Relaxed structures from a DFT study of Sc in place of Al paired with O in place of N at the 180° domain wall on (10-10) in wurtzite AlN

They can include metastable forms and reference structures, such as a clean host or a free molecule. Learned potentials proposed many of the starting structures, and made any amorphous part.

The defect with the wall at one place (Al215N215OSc, charge +1), relaxed in r2SCAN+rVV10:
432
Lattice="14.9181 0 0 0 12.4148 0 -0.0006 1.5534 24.2525" pbc="T T T"
N 2.713 2.244 0.939
Al 4.633 2.243 0.943
N 7.684 2.243 0.938
Al 9.603 2.243 0.942
N 12.658 2.243 0.939
Al 14.578 2.244 0.941
N 2.713 5.347 0.94
Al 4.633 5.347 0.943
N 7.684 5.347 0.938
Al 9.603 5.347 0.942
N 12.658 5.347 0.938
Al 14.578 5.347 0.94
N 2.713 8.449 0.939
Al 4.633 8.45 0.943
N 7.684 8.45 0.938
Al 9.604 8.45 0.942
N 12.658 8.45 0.938
Al 14.578 8.449 0.94
N 2.713 11.554 0.939
Al 4.633 11.554 0.942
N 7.684 11.554 0.938
Al 9.604 11.554 0.941
N 12.658 11.554 0.938
Al 14.578 11.554 0.94
N 0.244 0.692 1.808
Al 2.131 0.692 1.796
N 5.215 0.691 1.812
Al 7.102 0.691 1.797
N 10.187 0.691 1.81
Al 12.074 0.691 1.794
N 0.244 3.796 1.81
Al 2.131 3.796 1.798
N 5.215 3.795 1.813
Al 7.102 3.795 1.798
N 10.187 3.795 1.811
Al 12.074 3.796 1.795
N 0.244 6.897 1.81
Al 2.131 6.898 1.798
N 5.215 6.898 1.813
Al 7.102 6.898 1.798
N 10.187 6.898 1.811
Al 12.074 6.898 1.795
N 0.244 10.001 1.808
Al 2.131 10.001 1.796
N 5.215 10.002 1.812
Al 7.102 10.002 1.797
N 10.187 10.002 1.81
Al 12.074 10.002 1.794
N 2.722 0.692 3.6
Al 4.619 0.692 3.604
N 7.692 0.692 3.599
Al 9.587 0.692 3.601
N 12.667 0.692 3.598
Al 14.563 0.694 3.595
N 2.722 3.796 3.602
Al 4.618 3.796 3.605
N 7.692 3.796 3.6
Al 9.588 3.796 3.602
N 12.667 3.797 3.597
Al 14.563 3.799 3.599
N 2.722 6.897 3.602
Al 4.618 6.898 3.605
N 7.692 6.898 3.6
Al 9.588 6.897 3.602
N 12.667 6.897 3.597
Al 14.563 6.895 3.599
N 2.722 10.001 3.6
Al 4.619 10.001 3.604
N 7.692 10.001 3.599
Al 9.587 10.001 3.601
N 12.667 10.001 3.598
Al 14.563 9.999 3.595
N 0.236 2.246 4.487
Al 2.133 2.245 4.483
N 5.206 2.243 4.498
Al 7.102 2.244 4.484
N 10.178 2.244 4.493
Al 12.073 2.246 4.476
N 0.234 5.347 4.499
Al 2.131 5.347 4.487
N 5.205 5.347 4.5
Al 7.102 5.347 4.487
N 10.179 5.347 4.496
Al 12.075 5.347 4.483
N 0.236 8.448 4.487
Al 2.133 8.449 4.483
Al 7.102 8.449 4.483
N 10.178 8.45 4.493
Al 12.072 8.447 4.476
N 5.206 8.45 4.498
N 0.237 11.554 4.483
Al 2.134 11.554 4.477
N 5.207 11.554 4.496
Al 7.102 11.554 4.481
N 10.178 11.554 4.492
Al 12.072 11.554 4.474
N 2.728 2.243 6.288
Al 4.619 2.245 6.294
N 7.698 2.246 6.283
Al 9.583 2.249 6.286
N 12.671 2.246 6.276
Al 14.555 2.255 6.27
N 2.723 5.347 6.29
Al 4.613 5.347 6.295
N 7.698 5.347 6.286
Al 9.585 5.347 6.291
N 12.673 5.347 6.282
Al 14.56 5.347 6.293
Al 4.619 8.449 6.293
N 7.698 8.448 6.283
Al 9.583 8.445 6.286
N 12.671 8.447 6.277
Al 14.555 8.439 6.27
N 2.728 8.451 6.288
N 2.734 11.554 6.281
Al 4.626 11.554 6.292
N 7.698 11.554 6.28
Al 9.583 11.554 6.283
N 12.669 11.554 6.279
Al 14.553 11.554 6.261
N 0.224 0.693 7.122
Al 2.155 0.688 7.136
Al 7.123 0.692 7.145
Al 12.077 0.698 7.126
Al 12.087 3.797 7.146
Al 12.087 6.896 7.146
N 0.224 10.001 7.122
Al 2.155 10.006 7.136
Al 7.123 10.001 7.145
Al 12.077 9.996 7.126
N 5.199 0.692 7.163
N 10.165 0.692 7.151
N 0.22 3.79 7.163
Al 2.144 3.794 7.154
N 5.193 3.795 7.161
Al 7.114 3.796 7.151
N 10.169 3.795 7.158
N 0.22 6.903 7.163
Al 2.144 6.899 7.154
N 5.193 6.898 7.161
Al 7.114 6.897 7.151
N 10.169 6.898 7.158
N 5.199 10.002 7.163
N 10.165 10.001 7.151
N 2.2 0.676 9.04
Al 5.321 0.694 9.036
N 7.238 0.69 9.027
Al 10.252 0.705 9.021
N 12.19 0.705 9.012
Al 0.31 0.752 8.955
Al 0.316 3.798 9.038
N 2.233 3.789 9.038
Al 5.294 3.795 9.037
N 7.213 3.795 9.032
Al 10.266 3.801 9.033
N 12.19 3.797 9.027
Al 0.316 6.896 9.038
N 2.233 6.905 9.038
Al 5.294 6.899 9.037
N 7.213 6.899 9.032
Al 10.266 6.893 9.033
N 12.19 6.897 9.027
Al 0.31 9.942 8.955
N 2.2 10.018 9.04
Al 5.321 10.001 9.036
N 7.238 10.004 9.028
Al 10.252 9.989 9.021
N 12.19 9.989 9.012
O 14.562 11.554 9.665
Al 12.657 11.554 9.838
Al 2.822 2.24 9.901
N 4.71 2.235 9.904
Al 7.801 2.248 9.895
N 9.69 2.248 9.904
N 14.647 2.221 9.917
Al 12.751 2.254 9.901
Al 2.822 5.347 9.898
N 4.709 5.347 9.905
Al 7.794 5.347 9.896
N 9.684 5.347 9.906
Al 12.764 5.347 9.899
N 14.655 5.347 9.911
Al 7.801 8.445 9.895
N 9.69 8.446 9.904
Al 12.751 8.44 9.901
Al 2.822 8.454 9.901
N 4.71 8.459 9.904
N 14.646 8.473 9.917
Al 2.86 11.554 9.886
N 4.732 11.554 9.895
Al 7.814 11.555 9.898
N 9.721 11.554 9.906
N 2.234 2.244 11.698
Al 5.321 2.245 11.702
N 7.217 2.242 11.693
Al 0.345 2.284 11.722
Al 10.275 2.252 11.702
N 12.167 2.255 11.693
Al 0.343 5.347 11.707
N 2.236 5.347 11.696
Al 5.312 5.347 11.701
N 7.206 5.347 11.694
Al 10.278 5.347 11.703
N 12.172 5.347 11.694
Al 0.345 8.41 11.722
Al 5.321 8.449 11.702
Al 10.275 8.442 11.702
N 12.167 8.439 11.692
N 2.234 8.45 11.698
N 7.217 8.452 11.693
Sc 0.256 11.554 11.683
N 2.306 11.554 11.691
Al 5.316 11.554 11.704
N 7.217 11.555 11.691
Al 10.309 11.555 11.705
N 12.272 11.554 11.677
Al 2.828 3.799 12.597
N 4.724 3.794 12.591
Al 7.792 3.798 12.594
N 9.69 3.797 12.595
Al 12.762 3.805 12.597
N 14.661 3.816 12.599
Al 2.828 6.895 12.597
N 4.724 6.9 12.591
Al 7.792 6.897 12.594
N 9.69 6.897 12.595
Al 12.762 6.889 12.597
N 14.661 6.878 12.599
Al 2.844 9.991 12.604
N 4.736 9.998 12.595
Al 7.803 10.005 12.591
N 9.714 10.009 12.589
Al 12.744 9.96 12.622
Al 2.844 13.118 12.604
N 4.736 13.111 12.595
Al 7.803 13.104 12.591
N 9.714 13.1 12.589
Al 12.745 13.149 12.622
N 14.627 9.889 12.667
N 14.628 13.22 12.667
Al 0.335 3.8 14.399
N 2.234 3.795 14.385
Al 5.311 3.796 14.389
N 7.207 3.796 14.384
Al 10.279 3.797 14.391
N 12.178 3.796 14.387
Al 0.335 6.894 14.398
N 2.234 6.9 14.385
Al 5.311 6.898 14.389
N 7.207 6.899 14.384
Al 10.279 6.898 14.391
N 12.179 6.899 14.387
Al 0.34 9.979 14.433
N 2.236 10.001 14.388
Al 5.32 10.001 14.391
N 7.217 10.003 14.382
Al 10.274 10.002 14.4
N 12.169 10.002 14.4
Al 0.341 13.131 14.433
N 2.236 13.108 14.388
Al 5.32 13.108 14.391
N 7.217 13.107 14.382
Al 10.274 13.108 14.4
N 12.168 13.107 14.4
Al 2.827 2.247 15.289
N 4.723 2.244 15.281
Al 7.795 2.246 15.285
N 9.691 2.246 15.284
Al 12.765 2.249 15.296
N 14.663 2.26 15.309
Al 2.822 5.347 15.286
N 4.719 5.347 15.28
Al 7.795 5.347 15.284
N 9.692 5.347 15.283
Al 12.766 5.347 15.289
N 14.664 5.347 15.29
Al 2.827 8.447 15.289
Al 7.795 8.448 15.285
N 9.691 8.448 15.284
Al 12.766 8.445 15.296
N 14.663 8.435 15.309
N 4.723 8.451 15.281
Al 2.828 11.555 15.287
N 4.726 11.555 15.279
Al 7.796 11.555 15.287
N 9.691 11.555 15.286
Al 12.765 11.555 15.293
N 14.666 11.555 15.284
N 2.235 2.245 17.077
Al 5.309 2.244 17.078
N 7.206 2.244 17.073
Al 10.279 2.245 17.081
N 12.176 2.245 17.081
Al 0.338 2.251 17.095
Al 0.335 5.348 17.085
N 2.233 5.348 17.075
Al 5.309 5.348 17.076
N 7.206 5.348 17.073
Al 10.279 5.348 17.079
N 12.178 5.348 17.076
Al 0.338 8.444 17.095
Al 10.279 8.45 17.081
N 12.176 8.45 17.081
N 2.235 8.45 17.077
Al 5.309 8.451 17.078
N 7.206 8.451 17.073
Al 0.337 11.555 17.086
N 2.234 11.555 17.074
Al 5.309 11.555 17.078
N 7.206 11.555 17.073
Al 10.28 11.555 17.082
N 12.179 11.555 17.079
Al 2.824 3.797 17.974
N 4.72 3.796 17.969
Al 7.794 3.796 17.971
N 9.691 3.796 17.971
Al 12.767 3.797 17.977
N 14.664 3.8 17.98
Al 2.824 6.898 17.974
N 4.72 6.899 17.969
Al 7.794 6.899 17.971
N 9.691 6.899 17.971
Al 12.767 6.898 17.977
N 14.664 6.895 17.98
Al 2.824 10.003 17.973
N 4.72 10.003 17.969
Al 7.794 10.003 17.971
N 9.692 10.003 17.971
Al 12.767 10.002 17.976
N 14.665 10.002 17.974
Al 2.824 13.107 17.973
N 4.72 13.107 17.969
Al 7.794 13.107 17.971
N 9.692 13.107 17.971
Al 12.767 13.108 17.976
N 14.665 13.107 17.974
Al 0.335 3.798 19.772
N 2.233 3.796 19.764
Al 5.307 3.796 19.765
N 7.205 3.796 19.761
Al 10.278 3.796 19.766
N 12.177 3.796 19.765
Al 0.335 6.898 19.772
N 2.233 6.899 19.764
Al 5.307 6.899 19.765
N 7.205 6.899 19.761
Al 10.278 6.899 19.766
N 12.177 6.899 19.765
Al 0.335 10.003 19.769
N 2.233 10.003 19.762
Al 5.307 10.003 19.765
N 7.206 10.003 19.761
Al 10.279 10.003 19.766
N 12.178 10.003 19.764
Al 0.335 13.107 19.769
N 2.233 13.107 19.763
Al 5.307 13.107 19.765
N 7.206 13.107 19.761
Al 10.279 13.107 19.766
N 12.178 13.107 19.764
Al 2.825 2.244 20.653
N 4.72 2.244 20.657
Al 7.797 2.244 20.652
N 9.692 2.244 20.657
Al 12.77 2.244 20.654
N 14.665 2.244 20.66
Al 2.826 5.348 20.654
N 4.72 5.348 20.657
Al 7.797 5.348 20.652
N 9.691 5.348 20.658
Al 12.769 5.348 20.655
N 14.664 5.348 20.663
Al 2.825 8.451 20.653
N 4.72 8.451 20.657
Al 7.797 8.451 20.652
N 9.692 8.451 20.657
Al 12.77 8.451 20.654
N 14.665 8.451 20.659
Al 2.825 11.555 20.653
N 4.72 11.555 20.657
Al 7.797 11.555 20.652
N 9.692 11.555 20.657
Al 12.77 11.555 20.654
N 14.665 11.555 20.659
N 2.227 2.244 22.447
N 7.199 2.244 22.445
N 12.171 2.244 22.447
N 2.227 5.348 22.447
N 7.199 5.348 22.445
N 12.17 5.348 22.447
N 2.227 8.451 22.446
N 7.199 8.452 22.445
N 12.171 8.452 22.446
N 2.227 11.555 22.446
N 7.199 11.555 22.445
N 12.171 11.555 22.446
Al 0.339 2.244 22.457
Al 5.311 2.244 22.455
Al 10.283 2.244 22.456
Al 0.339 5.348 22.459
Al 5.311 5.348 22.456
Al 10.283 5.348 22.456
Al 0.339 8.452 22.456
Al 5.311 8.451 22.455
Al 10.283 8.451 22.455
Al 0.339 11.555 22.456
Al 5.311 11.555 22.455
Al 10.283 11.555 22.455
Al 2.811 3.796 23.313
N 4.73 3.796 23.319
Al 7.782 3.796 23.311
N 9.701 3.796 23.319
Al 12.755 3.796 23.312
N 14.675 3.796 23.319
Al 2.811 6.9 23.313
N 4.73 6.9 23.319
Al 7.782 6.9 23.311
N 9.701 6.9 23.318
Al 12.755 6.9 23.311
N 14.675 6.9 23.319
Al 2.811 10.003 23.312
N 4.73 10.003 23.319
Al 7.782 10.003 23.311
N 9.702 10.003 23.318
Al 12.755 10.003 23.311
N 14.675 10.003 23.318
Al 2.811 13.107 23.312
N 4.73 13.107 23.319
Al 7.782 13.107 23.311
N 9.702 13.107 23.318
Al 12.755 13.107 23.311
N 14.675 13.107 23.318

The defect with the wall at one place (Al215N215OSc, charge +1), relaxed in r2SCAN+rVV10:
432
Lattice="14.9181 0 0 0 12.4148 0 -0.0006 1.5534 24.2525" pbc="T T T"
N 2.716 2.244 0.937
Al 4.636 2.244 0.94
N 7.687 2.243 0.94
Al 9.606 2.243 0.944
N 12.66 2.244 0.941
Al 14.579 2.244 0.94
N 2.716 5.347 0.936
Al 4.636 5.346 0.94
N 7.687 5.346 0.94
Al 9.606 5.346 0.944
N 12.659 5.347 0.941
Al 14.579 5.347 0.94
N 2.715 8.449 0.937
Al 4.636 8.449 0.94
N 7.687 8.45 0.94
Al 9.606 8.45 0.943
N 12.66 8.449 0.94
Al 14.579 8.448 0.94
N 2.715 11.554 0.937
Al 4.635 11.554 0.94
N 7.687 11.554 0.94
Al 9.606 11.554 0.943
N 12.66 11.554 0.94
Al 14.58 11.554 0.939
N 0.247 0.692 1.806
Al 2.134 0.692 1.794
N 5.218 0.691 1.81
Al 7.106 0.691 1.799
N 10.19 0.691 1.814
Al 12.077 0.691 1.798
N 0.246 3.796 1.809
Al 2.134 3.796 1.795
N 5.219 3.795 1.811
Al 7.106 3.795 1.8
N 10.19 3.794 1.815
Al 12.077 3.795 1.8
N 0.246 6.897 1.809
Al 2.134 6.897 1.795
N 5.219 6.898 1.811
Al 7.106 6.898 1.8
N 10.19 6.899 1.815
Al 12.077 6.898 1.8
N 0.246 10.001 1.805
Al 2.134 10.001 1.794
N 5.218 10.002 1.81
Al 7.106 10.002 1.799
N 10.19 10.002 1.814
Al 12.077 10.002 1.798
N 2.727 0.693 3.596
Al 4.622 0.692 3.599
N 7.697 0.691 3.601
Al 9.591 0.692 3.604
N 12.671 0.692 3.6
Al 14.566 0.694 3.591
N 2.727 3.797 3.596
Al 4.622 3.796 3.601
N 7.698 3.795 3.602
Al 9.592 3.795 3.605
N 12.67 3.796 3.602
Al 14.565 3.799 3.596
N 2.727 6.896 3.596
Al 4.622 6.897 3.601
N 7.698 6.898 3.602
Al 9.592 6.898 3.605
N 12.67 6.898 3.602
Al 14.565 6.894 3.596
N 2.727 10 3.596
Al 4.622 10.001 3.599
N 7.697 10.002 3.601
Al 9.591 10.002 3.604
N 12.671 10.001 3.6
Al 14.566 9.999 3.591
N 0.241 2.247 4.482
Al 2.141 2.247 4.48
N 5.213 2.244 4.493
Al 7.111 2.244 4.49
N 10.183 2.242 4.5
Al 12.08 2.244 4.488
N 0.239 5.347 4.498
Al 2.139 5.347 4.488
N 5.212 5.347 4.497
Al 7.111 5.347 4.492
N 10.184 5.347 4.499
Al 12.082 5.347 4.492
N 0.241 8.447 4.482
Al 2.141 8.447 4.48
N 5.213 8.45 4.493
Al 7.111 8.45 4.49
Al 12.08 8.449 4.488
N 10.183 8.451 4.5
N 0.242 11.554 4.477
Al 2.142 11.554 4.476
N 5.212 11.554 4.492
Al 7.111 11.554 4.488
N 10.184 11.554 4.499
Al 12.081 11.554 4.484
N 2.729 2.249 6.279
Al 4.628 2.248 6.281
N 7.697 2.243 6.29
Al 9.595 2.244 6.29
N 12.672 2.243 6.289
Al 14.569 2.258 6.261
N 2.724 5.347 6.287
Al 4.625 5.347 6.287
N 7.697 5.347 6.291
Al 9.596 5.347 6.289
N 12.672 5.347 6.292
Al 14.57 5.347 6.288
N 2.729 8.445 6.279
Al 4.628 8.445 6.281
Al 9.595 8.449 6.29
Al 14.569 8.435 6.261
N 7.697 8.451 6.29
N 12.672 8.451 6.289
N 2.729 11.554 6.278
Al 4.629 11.554 6.28
N 7.696 11.554 6.289
Al 9.593 11.554 6.287
N 12.674 11.554 6.285
Al 14.57 11.554 6.251
N 0.25 0.696 7.139
Al 2.148 0.696 7.148
N 0.25 9.998 7.139
Al 2.148 9.997 7.148
N 5.208 0.692 7.18
Al 7.106 0.692 7.174
N 10.185 0.688 7.192
Al 12.075 0.69 7.164
N 0.239 3.791 7.187
Al 2.137 3.796 7.173
N 5.21 3.795 7.185
Al 7.105 3.796 7.177
N 10.185 3.794 7.186
Al 12.078 3.796 7.177
N 0.239 6.903 7.187
Al 2.137 6.897 7.173
N 5.21 6.898 7.185
Al 7.105 6.898 7.177
N 10.185 6.899 7.186
Al 12.078 6.898 7.177
N 5.208 10.001 7.18
Al 7.106 10.002 7.174
N 10.185 10.005 7.192
Al 12.074 10.003 7.164
Al 14.566 0.75 8.882
Al 14.566 9.943 8.882
N 2.724 0.699 8.957
Al 4.627 0.702 8.972
N 7.697 0.686 8.976
Al 9.583 0.691 8.985
N 12.704 0.681 8.971
N 2.728 3.793 8.972
Al 4.62 3.797 8.981
N 7.701 3.793 8.975
Al 9.589 3.796 8.981
N 12.681 3.791 8.976
Al 14.567 3.797 8.983
N 2.728 6.901 8.972
Al 4.62 6.896 8.981
N 7.701 6.9 8.975
Al 9.589 6.898 8.981
N 12.681 6.903 8.976
Al 14.567 6.896 8.983
N 2.724 9.994 8.957
Al 4.627 9.991 8.972
N 7.697 10.007 8.976
Al 9.583 10.003 8.985
N 12.704 10.012 8.971
O 0.288 11.554 9.598
Al 2.158 2.247 9.846
N 5.195 2.244 9.849
Al 7.117 2.244 9.844
N 10.173 2.238 9.842
Al 12.09 2.245 9.845
N 0.233 5.347 9.85
Al 2.156 5.347 9.844
N 5.196 5.347 9.848
Al 7.118 5.347 9.843
N 10.171 5.347 9.845
Al 12.09 5.347 9.845
Al 2.158 8.446 9.846
N 5.195 8.45 9.849
Al 7.117 8.45 9.844
Al 12.09 8.449 9.845
N 10.173 8.456 9.842
Al 2.263 11.554 9.819
N 5.17 11.554 9.847
Al 7.103 11.554 9.842
Al 12.08 11.554 9.821
N 0.23 2.214 9.852
N 0.23 8.479 9.852
N 10.191 11.554 9.859
Al 5.295 2.24 11.731
N 7.219 2.239 11.721
Al 0.328 2.288 11.746
N 2.24 2.251 11.72
Al 10.258 2.252 11.724
N 12.173 2.259 11.719
Al 0.333 5.347 11.731
N 2.25 5.347 11.72
Al 5.296 5.347 11.728
N 7.214 5.347 11.72
Al 10.261 5.347 11.727
N 12.179 5.347 11.721
Al 0.328 8.406 11.746
N 2.24 8.444 11.719
Al 10.258 8.442 11.724
N 12.173 8.435 11.719
Al 5.295 8.454 11.73
N 7.219 8.456 11.721
Sc 0.099 11.554 11.678
N 2.217 11.554 11.668
Al 5.288 11.554 11.732
N 7.208 11.554 11.717
Al 10.299 11.554 11.735
N 12.309 11.554 11.707
Al 2.83 3.799 12.593
N 4.715 3.794 12.595
Al 7.791 3.796 12.589
N 9.678 3.796 12.597
Al 12.765 3.806 12.592
N 14.653 3.82 12.602
Al 2.83 6.895 12.593
N 4.715 6.901 12.595
Al 7.791 6.898 12.589
N 9.678 6.898 12.597
Al 12.765 6.888 12.592
N 14.653 6.874 12.601
Al 12.735 9.947 12.633
Al 2.806 10.002 12.583
N 4.696 10.005 12.592
Al 7.802 10.007 12.584
N 9.705 10.01 12.594
Al 2.806 13.107 12.583
N 4.696 13.104 12.592
Al 7.802 13.101 12.584
N 9.704 13.099 12.594
Al 12.735 13.162 12.633
N 14.611 0.823 12.682
N 14.611 9.871 12.682
Al 0.332 3.8 14.404
N 2.229 3.795 14.384
Al 5.308 3.796 14.395
N 7.201 3.796 14.385
Al 10.277 3.796 14.395
N 12.174 3.795 14.387
Al 0.332 6.894 14.404
N 2.229 6.9 14.384
Al 5.308 6.898 14.395
N 7.201 6.898 14.384
Al 10.277 6.898 14.395
N 12.175 6.899 14.387
Al 0.334 9.979 14.438
N 2.226 10.005 14.382
Al 5.306 10.003 14.39
N 7.204 10.003 14.378
Al 10.267 10.001 14.409
N 12.157 10 14.41
Al 0.334 13.131 14.439
N 2.226 13.105 14.382
Al 5.306 13.106 14.39
N 7.204 13.106 14.378
Al 10.267 13.108 14.409
N 12.157 13.109 14.41
Al 2.819 2.245 15.284
N 4.716 2.242 15.279
Al 7.785 2.245 15.283
N 9.683 2.247 15.285
Al 12.76 2.252 15.3
N 14.658 2.261 15.313
Al 2.816 5.347 15.285
N 4.714 5.347 15.281
Al 7.789 5.347 15.283
N 9.688 5.347 15.282
Al 12.761 5.347 15.289
N 14.659 5.347 15.291
Al 2.819 8.45 15.284
Al 7.785 8.449 15.283
N 9.683 8.447 15.285
Al 12.76 8.443 15.3
N 14.658 8.433 15.313
N 4.716 8.452 15.279
Al 2.817 11.555 15.284
N 4.716 11.555 15.278
Al 7.782 11.555 15.284
N 9.68 11.555 15.288
Al 12.755 11.555 15.297
N 14.656 11.555 15.286
N 2.231 2.244 17.075
Al 5.303 2.243 17.077
N 7.2 2.243 17.073
Al 10.273 2.245 17.082
N 12.17 2.246 17.084
Al 0.333 2.251 17.098
Al 0.331 5.347 17.086
N 2.229 5.348 17.075
Al 5.304 5.348 17.077
N 7.201 5.348 17.073
Al 10.275 5.348 17.08
N 12.173 5.348 17.078
Al 0.334 8.444 17.097
Al 10.273 8.449 17.082
N 12.17 8.449 17.084
N 2.231 8.451 17.075
Al 5.303 8.452 17.077
N 7.2 8.452 17.073
Al 0.33 11.555 17.087
N 2.228 11.555 17.072
Al 5.303 11.555 17.077
N 7.199 11.555 17.073
Al 10.273 11.555 17.084
N 12.172 11.555 17.083
Al 2.82 3.796 17.972
N 4.716 3.796 17.968
Al 7.789 3.796 17.971
N 9.686 3.797 17.972
Al 12.762 3.798 17.979
N 14.66 3.8 17.982
Al 2.82 6.899 17.972
N 4.716 6.899 17.968
Al 7.789 6.899 17.971
N 9.686 6.898 17.972
Al 12.762 6.897 17.979
N 14.66 6.895 17.982
Al 2.819 10.003 17.972
N 4.715 10.004 17.968
Al 7.789 10.003 17.971
N 9.686 10.002 17.972
Al 12.762 10.002 17.977
N 14.66 10.002 17.975
Al 2.819 13.107 17.972
N 4.715 13.106 17.968
Al 7.789 13.107 17.971
N 9.686 13.107 17.972
Al 12.762 13.108 17.978
N 14.66 13.107 17.975
Al 0.332 3.798 19.773
N 2.231 3.796 19.763
Al 5.304 3.796 19.764
N 7.203 3.796 19.761
Al 10.275 3.796 19.767
N 12.174 3.797 19.767
Al 0.332 6.898 19.773
N 2.231 6.899 19.762
Al 5.305 6.9 19.764
N 7.203 6.9 19.761
Al 10.275 6.899 19.767
N 12.174 6.899 19.767
Al 0.331 10.003 19.769
N 2.23 10.004 19.762
Al 5.304 10.003 19.764
N 7.202 10.003 19.761
Al 10.276 10.003 19.767
N 12.175 10.003 19.766
Al 0.331 13.107 19.77
N 2.23 13.107 19.762
Al 5.304 13.107 19.764
N 7.202 13.107 19.761
Al 10.276 13.107 19.767
N 12.175 13.107 19.766
Al 2.823 2.244 20.652
N 4.718 2.244 20.656
Al 7.795 2.244 20.652
N 9.689 2.244 20.659
Al 12.767 2.245 20.655
N 14.663 2.244 20.66
Al 2.824 5.348 20.653
N 4.718 5.348 20.656
Al 7.795 5.348 20.652
N 9.689 5.348 20.659
Al 12.767 5.348 20.657
N 14.662 5.348 20.664
Al 2.823 8.451 20.652
N 4.718 8.452 20.656
Al 7.795 8.451 20.652
N 9.689 8.451 20.659
Al 12.767 8.451 20.655
N 14.663 8.451 20.66
Al 2.823 11.555 20.652
N 4.718 11.555 20.656
Al 7.795 11.555 20.652
N 9.69 11.555 20.658
Al 12.767 11.555 20.655
N 14.662 11.555 20.66
N 2.226 2.244 22.446
N 7.199 2.244 22.446
N 12.17 2.244 22.448
N 2.226 5.348 22.446
N 7.199 5.348 22.446
N 12.169 5.348 22.449
N 2.226 8.451 22.445
N 7.199 8.452 22.446
N 12.17 8.451 22.448
N 2.226 11.555 22.445
N 7.199 11.555 22.446
N 12.17 11.555 22.448
Al 0.338 2.244 22.457
Al 5.311 2.244 22.454
Al 10.282 2.244 22.456
Al 0.339 5.348 22.458
Al 5.312 5.348 22.454
Al 10.282 5.348 22.457
Al 0.338 8.451 22.456
Al 5.312 8.452 22.454
Al 10.282 8.451 22.456
Al 0.338 11.555 22.456
Al 5.311 11.555 22.454
Al 10.283 11.555 22.456
Al 2.812 3.796 23.311
N 4.731 3.796 23.317
Al 7.782 3.796 23.313
N 9.702 3.796 23.32
Al 12.754 3.796 23.314
N 14.675 3.796 23.319
Al 2.812 6.9 23.31
N 4.731 6.9 23.317
Al 7.783 6.9 23.313
N 9.702 6.9 23.32
Al 12.754 6.9 23.314
N 14.674 6.9 23.318
Al 2.811 10.003 23.311
N 4.731 10.003 23.317
Al 7.783 10.003 23.313
N 9.702 10.003 23.32
Al 12.754 10.003 23.313
N 14.674 10.003 23.318
Al 2.811 13.107 23.311
N 4.731 13.107 23.317
Al 7.783 13.107 23.312
N 9.702 13.107 23.32
Al 12.754 13.107 23.313
N 14.674 13.107 23.317
